Relaxed structures from a DFT study of CCC adsorbed on Si-terminated TaSi2(10-12)

They can include metastable forms and reference structures, such as a clean host or a free molecule. Learned potentials proposed many of the starting structures, and made any amorphous part.

A slab (C3Si60Ta27), relaxed in rev-vdW-DF2 with the first 45 atoms held:
90
Lattice="14.3049 0 0 -4.6427 10.6756 0 0 0 22.5" pbc="T T F"
Si 10.787 1.638 6
Si 6.519 2.264 6.038
Si -0.298 5.197 6
Si 9.74 5.822 6.038
Si 2.923 8.755 6
Si -1.344 9.381 6.038
Si 13.721 0.529 6.488
Si 2.636 4.087 6.488
Si 5.857 7.646 6.488
Ta 8.317 0.564 6.88
Si 4.068 1.101 6.86
Ta 11.538 4.123 6.88
Si 7.289 4.66 6.86
Ta 0.454 7.681 6.88
Si 10.509 8.218 6.86
Ta 0.257 3.004 7.31
Ta 3.478 6.563 7.31
Ta 6.698 10.121 7.31
Ta 1.67 0.107 7.74
Ta 4.891 3.665 7.74
Ta 8.112 7.224 7.74
Si 9.069 3.049 7.759
Si -2.015 6.607 7.759
Si 1.205 10.166 7.759
Si 12.182 1.921 8.132
Si 1.098 5.48 8.132
Si 4.319 9.038 8.132
Si 6.761 2.045 8.581
Si 2.493 2.671 8.62
Si 9.981 5.604 8.581
Si 5.714 6.229 8.62
Si -1.103 9.162 8.581
Si 8.935 9.788 8.62
Si 9.695 0.936 9.069
Si -1.389 4.494 9.069
Si 1.831 8.053 9.069
Si 0.042 1.508 9.442
Si 3.263 5.067 9.442
Si 6.483 8.625 9.442
Ta 4.291 0.971 9.461
Ta 7.512 4.53 9.461
Ta 10.733 8.088 9.461
Ta 10.536 3.411 9.891
Ta -0.548 6.97 9.891
Ta 2.672 10.528 9.891
Ta 11.948 0.522 10.301
Si 5.066 3.445 10.335
Ta 0.863 4.075 10.336
Si 8.271 6.995 10.313
Ta 4.087 7.627 10.318
Si -2.825 10.551 10.309
Si 8.179 2.317 10.694
Si 11.403 5.88 10.702
Si 0.312 9.436 10.69
Si 2.72 2.425 11.141
Si 12.779 3.076 11.164
Si 5.966 6.04 11.199
Si 1.685 6.635 11.214
Si 4.904 10.199 11.167
Si 9.146 9.58 11.25
Si 5.624 1.361 11.722
Si 8.851 4.916 11.726
Si -2.215 8.452 11.721
Ta 0.278 1.402 12.044
Ta 3.486 4.928 11.973
Ta 6.735 8.543 12.024
Si -0.736 5.497 12.146
Si 10.394 1.964 12.203
Si 2.482 9.075 12.205
Ta 3.321 0.189 12.379
Ta 9.766 7.346 12.391
Ta 6.506 3.837 12.47
Ta 11.117 4.484 12.848
Ta 0.065 8.018 12.834
Si 12.214 0.374 12.93
Ta 7.888 0.964 12.858
Si 1.191 3.886 13.05
Si 4.425 7.784 12.987
Si 7.406 6.276 13.237
Si -3.724 9.762 13.239
Si 3.309 2.508 13.502
Si 12.933 2.849 13.582
Si 8.859 3.337 13.647
Si -2.204 6.864 13.637
Si 5.228 10.173 13.601
Si 1.732 6.203 13.746
Si 1.007 10.429 13.652
C 4.667 3.829 13.769
C 3.727 6.275 13.887
C 4.42 5.112 14.032

A slab (C3Si60Ta27), relaxed in rev-vdW-DF2 with the first 45 atoms held:
90
Lattice="14.3049 0 0 -4.6427 10.6756 0 0 0 22.5" pbc="T T F"
Si 10.787 1.638 6
Si 6.519 2.264 6.038
Si -0.298 5.197 6
Si 9.74 5.822 6.038
Si 2.923 8.755 6
Si -1.344 9.381 6.038
Si 13.721 0.529 6.488
Si 2.636 4.087 6.488
Si 5.857 7.646 6.488
Ta 8.317 0.564 6.88
Si 4.068 1.101 6.86
Ta 11.538 4.123 6.88
Si 7.289 4.66 6.86
Ta 0.454 7.681 6.88
Si 10.509 8.218 6.86
Ta 0.257 3.004 7.31
Ta 3.478 6.563 7.31
Ta 6.698 10.121 7.31
Ta 1.67 0.107 7.74
Ta 4.891 3.665 7.74
Ta 8.112 7.224 7.74
Si 9.069 3.049 7.759
Si -2.015 6.607 7.759
Si 1.205 10.166 7.759
Si 12.182 1.921 8.132
Si 1.098 5.48 8.132
Si 4.319 9.038 8.132
Si 6.761 2.045 8.581
Si 2.493 2.671 8.62
Si 9.981 5.604 8.581
Si 5.714 6.229 8.62
Si -1.103 9.162 8.581
Si 8.935 9.788 8.62
Si 9.695 0.936 9.069
Si -1.389 4.494 9.069
Si 1.831 8.053 9.069
Si 0.042 1.508 9.442
Si 3.263 5.067 9.442
Si 6.483 8.625 9.442
Ta 4.291 0.971 9.461
Ta 7.512 4.53 9.461
Ta 10.733 8.088 9.461
Ta 10.536 3.411 9.891
Ta -0.548 6.97 9.891
Ta 2.672 10.528 9.891
Ta 11.947 0.515 10.292
Si 5.054 3.443 10.334
Ta 0.867 4.069 10.328
Si 8.283 7.004 10.321
Ta 4.089 7.63 10.293
Si -2.823 10.557 10.308
Si 8.198 2.307 10.672
Si 11.406 5.882 10.699
Si 0.322 9.44 10.688
Si 2.739 2.446 11.184
Si 12.784 3.086 11.173
Si 5.955 6.035 11.248
Si 1.7 6.63 11.174
Si 9.139 9.569 11.248
Si 4.902 10.198 11.159
Si 5.637 1.348 11.702
Si 8.861 4.916 11.744
Si -2.214 8.468 11.714
Ta 0.267 1.388 12.023
Ta 3.535 4.944 12.05
Ta 6.714 8.552 12.019
Si 10.416 1.917 12.173
Si -0.681 5.492 12.191
Si 2.522 9.046 12.219
Ta 3.319 0.195 12.376
Ta 6.559 3.791 12.428
Ta 9.79 7.344 12.391
Ta 7.904 0.942 12.835
Ta 0.06 8.031 12.823
Si 12.201 0.303 12.931
Ta 11.139 4.479 12.852
Si 4.315 7.432 12.92
Si 1.214 3.768 13.013
Si -3.737 9.762 13.245
Si 7.484 6.408 13.309
Si 3.356 2.513 13.552
Si 12.85 2.712 13.578
Si 8.945 3.24 13.643
Si 1.649 6.172 13.593
Si -2.196 6.871 13.621
Si 4.963 9.844 13.576
Si 1.006 10.439 13.629
C 4.648 3.822 13.713
C 5.607 4.524 14.345
C 6.762 5.122 14.37

A slab (C3Si60Ta27), relaxed in rev-vdW-DF2 with the first 45 atoms held:
90
Lattice="14.3049 0 0 -4.6427 10.6756 0 0 0 22.5" pbc="T T F"
Si 10.787 1.638 6
Si 6.519 2.264 6.038
Si -0.298 5.197 6
Si 9.74 5.822 6.038
Si 2.923 8.755 6
Si -1.344 9.381 6.038
Si 13.721 0.529 6.488
Si 2.636 4.087 6.488
Si 5.857 7.646 6.488
Ta 8.317 0.564 6.88
Si 4.068 1.101 6.86
Ta 11.538 4.123 6.88
Si 7.289 4.66 6.86
Ta 0.454 7.681 6.88
Si 10.509 8.218 6.86
Ta 0.257 3.004 7.31
Ta 3.478 6.563 7.31
Ta 6.698 10.121 7.31
Ta 1.67 0.107 7.74
Ta 4.891 3.665 7.74
Ta 8.112 7.224 7.74
Si 9.069 3.049 7.759
Si -2.015 6.607 7.759
Si 1.205 10.166 7.759
Si 12.182 1.921 8.132
Si 1.098 5.48 8.132
Si 4.319 9.038 8.132
Si 6.761 2.045 8.581
Si 2.493 2.671 8.62
Si 9.981 5.604 8.581
Si 5.714 6.229 8.62
Si -1.103 9.162 8.581
Si 8.935 9.788 8.62
Si 9.695 0.936 9.069
Si -1.389 4.494 9.069
Si 1.831 8.053 9.069
Si 0.042 1.508 9.442
Si 3.263 5.067 9.442
Si 6.483 8.625 9.442
Ta 4.291 0.971 9.461
Ta 7.512 4.53 9.461
Ta 10.733 8.088 9.461
Ta 10.536 3.411 9.891
Ta -0.548 6.97 9.891
Ta 2.672 10.528 9.891
Ta 11.955 0.513 10.309
Si 5.037 3.442 10.306
Ta 0.866 4.078 10.306
Si 8.272 7 10.334
Ta 4.085 7.633 10.317
Si -2.817 10.557 10.317
Si 8.174 2.316 10.682
Si 11.417 5.866 10.689
Si 0.31 9.438 10.693
Si 12.777 3.097 11.171
Si 1.687 6.648 11.175
Si 9.178 9.581 11.196
Si 4.91 10.191 11.195
Si 2.686 2.446 11.254
Si 5.924 6.015 11.275
Si 8.903 4.871 11.646
Si 5.645 1.339 11.723
Si -2.225 8.453 11.709
Ta 0.253 1.407 12.042
Ta 3.489 4.957 12.014
Ta 6.743 8.527 11.989
Si 10.387 1.982 12.161
Si -0.704 5.492 12.203
Si 2.518 9.056 12.232
Ta 3.327 0.223 12.391
Ta 6.541 3.74 12.379
Ta 9.678 7.373 12.519
Ta 7.93 0.924 12.824
Ta 0.026 8.035 12.838
Si 1.125 3.845 12.944
Ta 11.116 4.5 12.851
Si 12.104 0.388 12.956
Si 4.086 7.35 13.024
Si 4.13 2.661 13.235
Si -3.659 9.844 13.196
Si 7.376 5.921 13.424
Si 12.792 2.73 13.586
Si 8.852 3.314 13.643
Si 1.683 6.218 13.591
Si -2.227 6.892 13.63
Si 1.012 10.434 13.644
Si 5.207 10.109 13.739
C 8.059 7.808 13.766
C 5.481 8.24 13.936
C 6.731 7.603 14.11

A slab (C3Si60Ta27), relaxed in rev-vdW-DF2 with the first 45 atoms held:
90
Lattice="14.3049 0 0 -4.6427 10.6756 0 0 0 22.5" pbc="T T F"
Si 10.787 1.638 6
Si 6.519 2.264 6.038
Si -0.298 5.197 6
Si 9.74 5.822 6.038
Si 2.923 8.755 6
Si -1.344 9.381 6.038
Si 13.721 0.529 6.488
Si 2.636 4.087 6.488
Si 5.857 7.646 6.488
Ta 8.317 0.564 6.88
Si 4.068 1.101 6.86
Ta 11.538 4.123 6.88
Si 7.289 4.66 6.86
Ta 0.454 7.681 6.88
Si 10.509 8.218 6.86
Ta 0.257 3.004 7.31
Ta 3.478 6.563 7.31
Ta 6.698 10.121 7.31
Ta 1.67 0.107 7.74
Ta 4.891 3.665 7.74
Ta 8.112 7.224 7.74
Si 9.069 3.049 7.759
Si -2.015 6.607 7.759
Si 1.205 10.166 7.759
Si 12.182 1.921 8.132
Si 1.098 5.48 8.132
Si 4.319 9.038 8.132
Si 6.761 2.045 8.581
Si 2.493 2.671 8.62
Si 9.981 5.604 8.581
Si 5.714 6.229 8.62
Si -1.103 9.162 8.581
Si 8.935 9.788 8.62
Si 9.695 0.936 9.069
Si -1.389 4.494 9.069
Si 1.831 8.053 9.069
Si 0.042 1.508 9.442
Si 3.263 5.067 9.442
Si 6.483 8.625 9.442
Ta 4.291 0.971 9.461
Ta 7.512 4.53 9.461
Ta 10.733 8.088 9.461
Ta 10.536 3.411 9.891
Ta -0.548 6.97 9.891
Ta 2.672 10.528 9.891
Ta 11.946 0.518 10.303
Si 5.038 3.451 10.306
Ta 0.869 4.059 10.339
Si 8.273 7.021 10.304
Ta 4.083 7.637 10.309
Si -2.825 10.559 10.303
Si 8.202 2.299 10.688
Si 11.414 5.88 10.701
Si 0.322 9.432 10.687
Si 2.754 2.445 11.164
Si 12.772 3.076 11.178
Si 5.953 6.075 11.207
Si 1.724 6.606 11.188
Si 4.904 10.206 11.189
Si 9.143 9.588 11.251
Si 5.665 1.299 11.62
Si 8.916 4.94 11.675
Si -2.218 8.47 11.718
Ta 0.274 1.402 12.026
Ta 6.734 8.558 12.017
Ta 3.595 4.896 12.133
Si 10.348 1.949 12.243
Si -0.695 5.501 12.18
Si 2.562 9.028 12.228
Ta 6.586 3.836 12.326
Ta 3.309 0.191 12.36
Ta 9.764 7.363 12.377
Ta 0.063 8.001 12.815
Si 12.178 0.324 12.941
Ta 7.846 0.965 12.889
Ta 11.151 4.499 12.872
Si 1.194 3.778 13.032
Si 4.389 7.362 12.965
Si 7.402 6.298 13.204
Si -3.739 9.776 13.246
Si 3.265 2.493 13.521
Si 12.848 2.721 13.589
Si 1.619 6.138 13.611
Si -2.209 6.881 13.625
Si 4.867 9.759 13.598
Si 0.97 10.37 13.585
C 4.843 3.622 13.745
Si 8.895 3.452 13.771
C 7.241 2.717 14.214
C 5.966 3.192 14.327

A slab (C3Si60Ta27), relaxed in rev-vdW-DF2 with the first 45 atoms held:
90
Lattice="14.3049 0 0 -4.6427 10.6756 0 0 0 22.5" pbc="T T F"
Si 10.787 1.638 6
Si 6.519 2.264 6.038
Si -0.298 5.197 6
Si 9.74 5.822 6.038
Si 2.923 8.755 6
Si -1.344 9.381 6.038
Si 13.721 0.529 6.488
Si 2.636 4.087 6.488
Si 5.857 7.646 6.488
Ta 8.317 0.564 6.88
Si 4.068 1.101 6.86
Ta 11.538 4.123 6.88
Si 7.289 4.66 6.86
Ta 0.454 7.681 6.88
Si 10.509 8.218 6.86
Ta 0.257 3.004 7.31
Ta 3.478 6.563 7.31
Ta 6.698 10.121 7.31
Ta 1.67 0.107 7.74
Ta 4.891 3.665 7.74
Ta 8.112 7.224 7.74
Si 9.069 3.049 7.759
Si -2.015 6.607 7.759
Si 1.205 10.166 7.759
Si 12.182 1.921 8.132
Si 1.098 5.48 8.132
Si 4.319 9.038 8.132
Si 6.761 2.045 8.581
Si 2.493 2.671 8.62
Si 9.981 5.604 8.581
Si 5.714 6.229 8.62
Si -1.103 9.162 8.581
Si 8.935 9.788 8.62
Si 9.695 0.936 9.069
Si -1.389 4.494 9.069
Si 1.831 8.053 9.069
Si 0.042 1.508 9.442
Si 3.263 5.067 9.442
Si 6.483 8.625 9.442
Ta 4.291 0.971 9.461
Ta 7.512 4.53 9.461
Ta 10.733 8.088 9.461
Ta 10.536 3.411 9.891
Ta -0.548 6.97 9.891
Ta 2.672 10.528 9.891
Ta 11.947 0.515 10.292
Si 5.054 3.443 10.334
Ta 0.867 4.069 10.328
Si 8.284 7.005 10.321
Ta 4.088 7.63 10.293
Si -2.823 10.557 10.308
Si 8.198 2.307 10.673
Si 11.407 5.882 10.699
Si 0.322 9.44 10.688
Si 2.739 2.446 11.184
Si 12.784 3.085 11.172
Si 5.955 6.035 11.247
Si 1.7 6.63 11.174
Si 9.139 9.569 11.248
Si 4.902 10.198 11.159
Si 5.637 1.349 11.702
Si 8.863 4.916 11.743
Si -2.213 8.468 11.715
Ta 0.268 1.388 12.022
Ta 6.714 8.552 12.02
Ta 3.535 4.944 12.051
Si 10.416 1.917 12.173
Si -0.68 5.492 12.191
Si 2.522 9.046 12.219
Ta 3.319 0.195 12.376
Ta 6.559 3.792 12.429
Ta 9.791 7.343 12.392
Ta 7.904 0.942 12.835
Ta 0.061 8.032 12.824
Si 12.201 0.302 12.931
Ta 11.14 4.479 12.852
Si 4.315 7.43 12.92
Si 1.214 3.768 13.013
Si -3.736 9.762 13.245
Si 7.485 6.406 13.307
Si 3.358 2.514 13.551
Si 12.851 2.711 13.577
Si 8.947 3.24 13.642
Si 1.65 6.172 13.593
Si -2.195 6.87 13.621
Si 4.961 9.841 13.576
Si 1.006 10.44 13.63
C 4.649 3.824 13.713
C 5.608 4.526 14.345
C 6.762 5.124 14.371
